Relaxed crystal structures

Sr3CoNbO7 (Aea2), relaxed in HSE06:
{"group": "Aea2", "cell": {"a": 5.486, "b": 5.485, "c": 21.446}, "sites": [["Sr", "4a", 0, 0, 0], ["Sr", "4a", 0, 0, 0.1643], ["Sr", "4a", 0, 0, 0.3744], ["Co", "4a", 0, 0, 0.5759], ["Nb", "4a", 0, 0, 0.7771], ["O", "4a", 0, 0, 0.4835], ["O", "4a", 0, 0, 0.6898], ["O", "4a", 0, 0, 0.8728], ["O", "8b", 0.199, 0.1991, 0.2803], ["O", "8b", 0.2368, 0.2387, 0.5852]]}

Co3O4 (Fd-3m), relaxed in HSE06:
{"group": "Fd-3m", "origin": 2, "cell": {"a": 8.055}, "sites": [["Co", "8a", 0.125, 0.125, 0.125], ["Co", "16d", 0.5, 0.5, 0.5], ["O", "32e", 0.2645, 0.2645, 0.2645]]}

SrCo2O4 (Pmmn), relaxed in HSE06:
{"group": "Pmmn", "origin": 2, "cell": {"a": 5.679, "b": 11.378, "c": 4.927}, "sites": [["Sr", "2a", 0.25, 0.25, 0.0448], ["Sr", "2b", 0.25, 0.75, 0.3656], ["Co", "4e", 0.25, 0.9966, -0.0008], ["Co", "4d", 0, 0, 0.5], ["O", "4e", 0.25, 0.0829, 0.3334], ["O", "4e", 0.25, 0.9131, 0.6692], ["O", "8g", 0.002, 0.0888, 0.8345]]}

SrNb2O4 (Pbcm), relaxed in HSE06:
{"group": "Pbcm", "cell": {"a": 5.842, "b": 5.088, "c": 12.526}, "sites": [["Sr", "4c", 0.2075, 0.25, 0], ["Nb", "4d", 0.1268, 0.6154, 0.25], ["Nb", "4d", 0.6254, 0.614, 0.25], ["O", "8e", 0.1191, 0.9454, 0.1452], ["O", "8e", 0.6201, 0.9504, 0.1488]]}
